Relaxed structures from a DFT study of Al on Ge's site next to P on Ge's site in Ge (Fd-3m); at the measured lattice

They can include metastable forms, forms that only their symmetry keeps from distorting, and reference structures, such as a clean host or a free molecule. Many lattices were held, and may come from another functional. Learned potentials proposed many of the starting structures, and made any amorphous part.

A supercell with the defect (1 Al, 214 Ge and 1 P atoms), relaxed in r2SCAN:
216
Lattice="-16.9712 0.0001 0 -0.0001 16.9732 0 0 0 -16.9735" pbc="T T T"
Ge -16.26 0.713 -16.261
Ge -10.606 0.707 -16.266
Ge -4.95 0.706 -16.269
Ge -13.436 3.537 -16.267
Ge -7.779 3.535 -16.267
Ge -2.122 3.537 -16.266
Ge -16.269 6.365 -16.27
Ge -10.609 6.364 -16.267
Ge -4.951 6.352 -16.255
Ge -13.437 9.194 -16.269
Ge -7.792 9.193 -16.255
Ge -2.151 9.196 -16.283
Ge -16.265 12.042 -16.265
Ge -10.606 12.022 -16.266
Ge -4.948 11.993 -16.283
Ge -7.779 14.847 -16.27
Ge -13.43 14.856 -16.261
Ge -2.103 14.851 -16.265
Ge -12.019 2.124 -14.853
Ge -6.364 2.121 -14.853
Ge -0.707 2.124 -14.853
Ge -14.85 4.954 -14.854
Ge -9.192 4.951 -14.853
Ge -12.022 7.78 -14.853
Ge -6.368 7.776 -14.852
Ge -0.707 7.794 -14.868
Ge -14.856 10.604 -14.859
Ge -12.019 13.437 -14.853
Ge -6.35 13.437 -14.868
Ge -14.847 16.269 -14.85
Ge -9.19 16.265 -14.854
Ge -3.54 16.259 -14.859
Ge -3.537 4.944 -14.846
Ge -9.2 10.607 -14.846
Ge -3.539 10.605 -14.843
Ge -0.704 13.44 -14.837
Ge -13.435 0.709 -13.435
Ge -7.779 0.706 -13.437
Ge -2.121 0.7 -13.442
Ge -16.266 3.537 -13.437
Ge -10.607 3.536 -13.436
Ge -4.951 3.532 -13.433
Ge -13.437 6.364 -13.437
Ge -7.781 6.363 -13.434
Ge -2.125 6.373 -13.446
Ge -16.268 9.194 -13.437
Ge -10.612 9.193 -13.433
Ge -4.957 9.187 -13.432
Ge -13.443 12.024 -13.442
Ge -7.77 12.019 -13.446
Ge -2.124 12.02 -13.431
Ge -4.95 14.847 -13.437
Ge -16.26 14.856 -13.43
Ge -10.607 14.85 -13.437
Ge -14.85 2.124 -12.022
Ge -9.192 2.123 -12.023
Ge -3.535 2.118 -12.028
Ge -12.02 4.952 -12.023
Ge -6.364 4.951 -12.021
Ge -0.707 4.956 -12.029
Ge -14.85 7.779 -12.024
Ge -9.193 7.78 -12.021
Ge -3.535 7.78 -12.021
Ge -12.025 10.609 -12.028
Ge -6.364 10.609 -12.021
Ge -0.708 10.607 -12.019
Ge -14.85 13.437 -12.021
Ge -9.187 13.437 -12.029
Ge -3.537 13.437 -12.019
Ge -12.02 16.266 -12.022
Ge -6.364 16.266 -12.024
Ge -0.708 16.266 -12.021
Ge -16.266 0.706 -10.606
Ge -10.607 0.707 -10.608
Ge -4.951 0.711 -10.612
Ge -13.436 3.536 -10.608
Ge -7.78 3.536 -10.607
Ge -2.123 3.533 -10.61
Ge -16.266 6.364 -10.608
Ge -10.607 6.364 -10.607
Ge -4.952 6.365 -10.604
Ge -13.432 9.193 -10.612
Ge -7.779 9.192 -10.604
Ge -2.125 9.192 -10.603
Ge -16.266 12.022 -10.605
Ge -10.61 12.021 -10.61
Ge -4.951 12.02 -10.603
Ge -7.78 14.849 -10.608
Ge -2.123 14.849 -10.605
Ge -13.437 14.85 -10.606
Ge -12.02 2.123 -9.195
Ge -6.364 2.125 -9.195
Ge -0.707 2.117 -9.189
Ge -14.849 4.951 -9.195
Ge -9.19 4.953 -9.193
Ge -3.533 4.952 -9.194
Ge -12.019 7.78 -9.195
Ge -6.358 7.786 -9.186
Ge -0.707 7.777 -9.194
Ge -14.843 10.607 -9.202
Ge -9.191 10.611 -9.194
Ge -3.536 10.608 -9.187
Ge -12.027 13.437 -9.189
Ge -6.366 13.438 -9.194
Ge -0.713 13.431 -9.189
Ge -14.851 16.265 -9.192
Ge -9.193 16.267 -9.195
Ge -3.537 16.273 -9.202
Ge -13.437 0.706 -7.78
Ge -7.78 0.709 -7.78
Ge -2.125 0.696 -7.769
Ge -16.266 3.534 -7.779
Ge -10.607 3.537 -7.78
Ge -4.951 3.538 -7.778
Ge -13.434 6.363 -7.78
Ge -7.778 6.366 -7.776
Ge -2.127 6.369 -7.773
Ge -16.253 9.193 -7.792
Ge -10.605 9.193 -7.778
Ge -4.948 9.196 -7.762
Ge -13.447 12.019 -7.769
Ge -7.775 12.017 -7.773
Ge -2.125 12.019 -7.767
Ge -16.27 14.846 -7.778
Ge -10.609 14.85 -7.78
Ge -4.951 14.863 -7.792
Ge -14.849 2.121 -6.367
Ge -9.192 2.125 -6.366
Ge -3.535 2.124 -6.366
Ge -12.018 4.952 -6.366
Ge -6.358 4.959 -6.36
Ge -0.706 4.952 -6.368
Ge -14.849 7.776 -6.37
Ge -9.184 7.786 -6.36
Ge -12.019 10.609 -6.366
Ge -0.709 10.579 -6.376
Ge -14.866 13.437 -6.351
Ge -9.192 13.438 -6.369
Ge -3.566 13.436 -6.376
Ge -0.708 16.25 -6.351
Ge -12.022 16.266 -6.367
Ge -6.368 16.267 -6.37
Ge -3.516 7.797 -6.349
Ge -6.347 10.628 -6.349
Ge -10.612 0.711 -4.951
Ge -4.956 0.71 -4.955
Ge -13.432 3.532 -4.951
Ge -7.778 3.539 -4.951
Ge -16.253 6.351 -4.951
Ge -10.605 6.365 -4.95
Ge -13.433 9.188 -4.955
Ge -13.437 14.848 -4.95
Ge -7.793 14.863 -4.951
Ge -16.268 0.706 -4.95
Ge -2.124 3.539 -4.95
Ge -4.947 6.381 -4.947
Ge -7.763 9.197 -4.947
Ge -2.118 9.215 -4.923
Ge -16.286 11.993 -4.945
Ge -10.604 12.02 -4.95
Ge -4.929 12.027 -4.923
Ge -2.152 14.83 -4.946
Ge -0.706 7.768 -3.565
Ge -6.377 13.439 -3.565
Ge -12.024 2.119 -3.537
Ge -6.363 2.125 -3.537
Ge -0.706 2.127 -3.539
Ge -14.841 4.945 -3.539
Ge -9.19 4.953 -3.535
Ge -3.535 4.959 -3.538
Ge -12.018 7.781 -3.537
Ge -6.348 7.796 -3.519
Ge -14.841 10.607 -3.539
Ge -9.185 10.609 -3.538
Al -3.484 10.66 -3.488
Ge -12.017 13.438 -3.539
Ge -0.718 13.427 -3.506
Ge -14.855 16.261 -3.542
Ge -9.199 16.275 -3.539
Ge -3.537 16.275 -3.539
Ge -13.441 0.702 -2.12
Ge -7.768 0.697 -2.123
Ge -2.123 0.712 -2.123
Ge -16.265 3.538 -2.121
Ge -10.609 3.535 -2.122
Ge -4.95 3.54 -2.123
Ge -13.447 6.375 -2.123
Ge -7.773 6.37 -2.127
Ge -2.123 6.374 -2.122
Ge -16.285 9.199 -2.15
Ge -10.603 9.194 -2.123
Ge -4.926 9.217 -2.119
Ge -13.431 12.021 -2.123
Ge -7.77 12.021 -2.122
P -2.094 12.051 -2.091
Ge -4.945 14.831 -2.15
Ge -16.264 14.852 -2.104
Ge -10.606 14.851 -2.121
Ge -14.849 2.125 -0.709
Ge -9.186 2.117 -0.709
Ge -3.536 2.126 -0.709
Ge -12.026 4.957 -0.71
Ge -6.366 4.952 -0.708
Ge -0.712 4.954 -0.713
Ge -14.866 7.795 -0.709
Ge -9.191 7.778 -0.709
Ge -3.564 7.769 -0.709
Ge -12.017 10.608 -0.709
Ge -6.375 10.58 -0.709
Ge -0.718 10.637 -0.717
Ge -14.835 13.441 -0.706
Ge -9.189 13.432 -0.713
Ge -3.507 13.426 -0.716
Ge -6.349 16.25 -0.709
Ge -12.018 16.267 -0.709
Ge -0.704 16.281 -0.706

A supercell with the defect (215 Ge and 1 P atoms, charge +1), relaxed in r2SCAN:
216
Lattice="-16.9712 0.0001 0 -0.0001 16.9732 0 0 0 -16.9735" pbc="T T T"
Ge -16.264 0.71 -16.265
Ge -10.613 0.702 -16.266
Ge -4.952 0.708 -16.266
Ge -13.436 3.534 -16.266
Ge -7.775 3.54 -16.266
Ge -2.124 3.532 -16.264
Ge -16.264 6.349 -16.263
Ge -10.607 6.363 -16.266
Ge -4.94 6.375 -16.26
Ge -13.421 9.191 -16.263
Ge -7.783 9.192 -16.264
Ge -2.106 9.21 -16.282
Ge -16.281 12.006 -16.285
Ge -10.605 12.023 -16.265
Ge -4.966 12.023 -16.263
Ge -13.447 14.84 -16.262
Ge -7.781 14.852 -16.266
Ge -2.125 14.866 -16.263
Ge -12.02 2.122 -14.853
Ge -6.364 2.123 -14.853
Ge -0.706 2.122 -14.851
Ge -3.534 4.95 -14.853
Ge -9.192 4.95 -14.853
Ge -6.365 7.781 -14.853
Ge -0.685 7.786 -14.858
Ge -14.857 10.586 -14.859
Ge -9.193 10.609 -14.851
Ge -3.529 10.63 -14.858
Ge -12.02 13.436 -14.855
Ge -0.729 13.43 -14.859
Ge -14.851 16.268 -14.855
Ge -9.193 16.268 -14.853
Ge -14.844 4.945 -14.847
Ge -12.014 7.775 -14.847
Ge -6.37 13.443 -14.847
Ge -3.541 16.273 -14.847
Ge -13.436 0.706 -13.437
Ge -7.78 0.707 -13.436
Ge -2.122 0.708 -13.435
Ge -16.265 3.534 -13.436
Ge -10.607 3.534 -13.436
Ge -4.952 3.535 -13.435
Ge -13.434 6.362 -13.434
Ge -7.78 6.363 -13.435
Ge -2.128 6.375 -13.447
Ge -16.263 9.191 -13.421
Ge -10.607 9.194 -13.435
Ge -4.94 9.187 -13.447
Ge -13.448 12.027 -13.449
Ge -7.781 12.021 -13.436
Ge -2.125 12.023 -13.421
Ge -16.26 14.839 -13.449
Ge -10.608 14.851 -13.437
Ge -4.953 14.853 -13.434
Ge -14.849 2.122 -12.023
Ge -9.192 2.123 -12.023
Ge -3.535 2.123 -12.023
Ge -12.019 4.949 -12.022
Ge -6.365 4.95 -12.022
Ge -0.705 4.96 -12.032
Ge -14.844 7.775 -12.017
Ge -9.192 7.78 -12.022
Ge -3.534 7.781 -12.022
Ge -12.031 10.607 -12.033
Ge -6.355 10.611 -12.032
Ge -0.707 10.608 -12.015
Ge -14.851 13.436 -12.024
Ge -9.193 13.438 -12.023
Ge -3.541 13.444 -12.017
Ge -12.02 16.268 -12.024
Ge -6.365 16.269 -12.022
Ge -0.708 16.257 -12.033
Ge -16.266 0.702 -10.613
Ge -10.607 0.707 -10.608
Ge -4.951 0.707 -10.606
Ge -13.436 3.535 -10.607
Ge -7.78 3.535 -10.607
Ge -2.122 3.539 -10.612
Ge -16.265 6.363 -10.606
Ge -10.607 6.364 -10.606
Ge -4.952 6.363 -10.607
Ge -13.436 9.194 -10.606
Ge -7.775 9.193 -10.612
Ge -2.124 9.192 -10.604
Ge -16.264 12.023 -10.605
Ge -10.613 12.021 -10.613
Ge -4.952 12.021 -10.606
Ge -13.436 14.851 -10.609
Ge -7.78 14.851 -10.607
Ge -2.122 14.852 -10.606
Ge -12.02 2.123 -9.195
Ge -6.364 2.123 -9.195
Ge -0.706 2.122 -9.195
Ge -14.849 4.951 -9.194
Ge -9.192 4.951 -9.195
Ge -3.535 4.95 -9.195
Ge -12.02 7.781 -9.194
Ge -6.364 7.78 -9.195
Ge -0.707 7.779 -9.194
Ge -14.848 10.61 -9.195
Ge -9.192 10.61 -9.195
Ge -3.536 10.609 -9.194
Ge -12.019 13.439 -9.197
Ge -6.364 13.438 -9.194
Ge -0.706 13.439 -9.195
Ge -14.849 16.269 -9.197
Ge -9.192 16.268 -9.195
Ge -3.534 16.268 -9.194
Ge -13.436 0.708 -7.781
Ge -7.779 0.707 -7.779
Ge -2.122 0.702 -7.774
Ge -16.266 3.541 -7.774
Ge -10.607 3.535 -7.779
Ge -4.951 3.534 -7.78
Ge -13.436 6.364 -7.778
Ge -7.781 6.364 -7.779
Ge -2.122 6.363 -7.78
Ge -16.264 9.193 -7.782
Ge -10.613 9.194 -7.774
Ge -4.952 9.194 -7.78
Ge -13.434 12.022 -7.782
Ge -7.774 12.021 -7.774
Ge -2.123 12.023 -7.782
Ge -16.265 14.853 -7.782
Ge -10.606 14.852 -7.781
Ge -4.951 14.851 -7.778
Ge -14.848 2.125 -6.367
Ge -9.191 2.123 -6.367
Ge -3.534 2.122 -6.366
Ge -6.365 4.949 -6.368
Ge -12.02 4.952 -6.366
Ge -0.708 4.961 -6.356
Ge -14.851 7.783 -6.367
Ge -9.193 7.781 -6.366
Ge -3.541 7.774 -6.372
Ge -12.029 10.612 -6.357
Ge -6.354 10.607 -6.356
Ge -0.706 10.61 -6.373
Ge -14.842 13.446 -6.374
Ge -9.19 13.439 -6.367
Ge -3.533 13.436 -6.367
Ge -12.017 16.27 -6.369
Ge -6.363 16.268 -6.366
Ge -0.704 16.258 -6.357
Ge -16.265 0.709 -4.952
Ge -10.606 0.709 -4.95
Ge -4.951 0.706 -4.95
Ge -13.436 3.537 -4.95
Ge -2.122 3.534 -4.951
Ge -10.608 6.364 -4.95
Ge -4.953 6.362 -4.952
Ge -7.78 9.194 -4.951
Ge -2.124 9.191 -4.965
Ge -16.261 12.026 -4.967
Ge -10.605 12.022 -4.952
Ge -13.432 14.855 -4.954
Ge -7.778 14.851 -4.95
Ge -7.78 3.535 -4.95
Ge -16.26 6.377 -4.938
Ge -13.447 9.189 -4.939
Ge -4.938 12.027 -4.938
Ge -2.126 14.84 -4.939
Ge -12.019 2.125 -3.537
Ge -6.364 2.122 -3.537
Ge -0.706 2.123 -3.538
Ge -3.541 4.945 -3.542
Ge -14.851 4.952 -3.535
Ge -9.193 4.951 -3.537
Ge -12.019 7.783 -3.535
Ge -6.37 7.774 -3.542
Ge -0.729 7.787 -3.529
Ge -14.855 10.633 -3.531
Ge -9.192 10.61 -3.538
Ge -3.528 10.586 -3.529
Ge -12.012 13.445 -3.544
Ge -6.363 13.436 -3.535
Ge -0.682 13.433 -3.531
Ge -14.842 16.275 -3.544
Ge -9.19 16.269 -3.537
Ge -3.533 16.268 -3.535
Ge -13.434 0.709 -2.121
Ge -7.774 0.702 -2.12
Ge -2.122 0.71 -2.122
Ge -16.264 3.533 -2.122
Ge -10.612 3.541 -2.12
Ge -4.952 3.534 -2.12
Ge -2.125 6.349 -2.122
Ge -13.448 6.377 -2.126
Ge -7.781 6.363 -2.12
Ge -16.281 9.212 -2.105
Ge -10.604 9.193 -2.122
Ge -4.966 9.191 -2.122
Ge -13.419 12.026 -2.125
Ge -7.782 12.023 -2.122
Ge -2.103 12.006 -2.105
Ge -4.938 14.839 -2.126
Ge -16.261 14.868 -2.125
Ge -10.605 14.853 -2.121
Ge -14.848 2.123 -0.708
Ge -9.192 2.123 -0.709
Ge -3.536 2.122 -0.708
Ge -0.707 4.943 -0.707
Ge -12.031 4.961 -0.706
Ge -6.355 4.96 -0.71
Ge -14.857 7.787 -0.685
Ge -9.193 7.779 -0.708
Ge -3.529 7.786 -0.729
Ge -12.014 10.609 -0.708
Ge -6.372 10.608 -0.707
P -0.708 10.608 -0.707
Ge -14.855 13.432 -0.732
Ge -9.192 13.439 -0.708
Ge -3.528 13.43 -0.685
Ge -12.029 16.258 -0.711
Ge -6.354 16.257 -0.706
Ge -0.706 16.274 -0.708
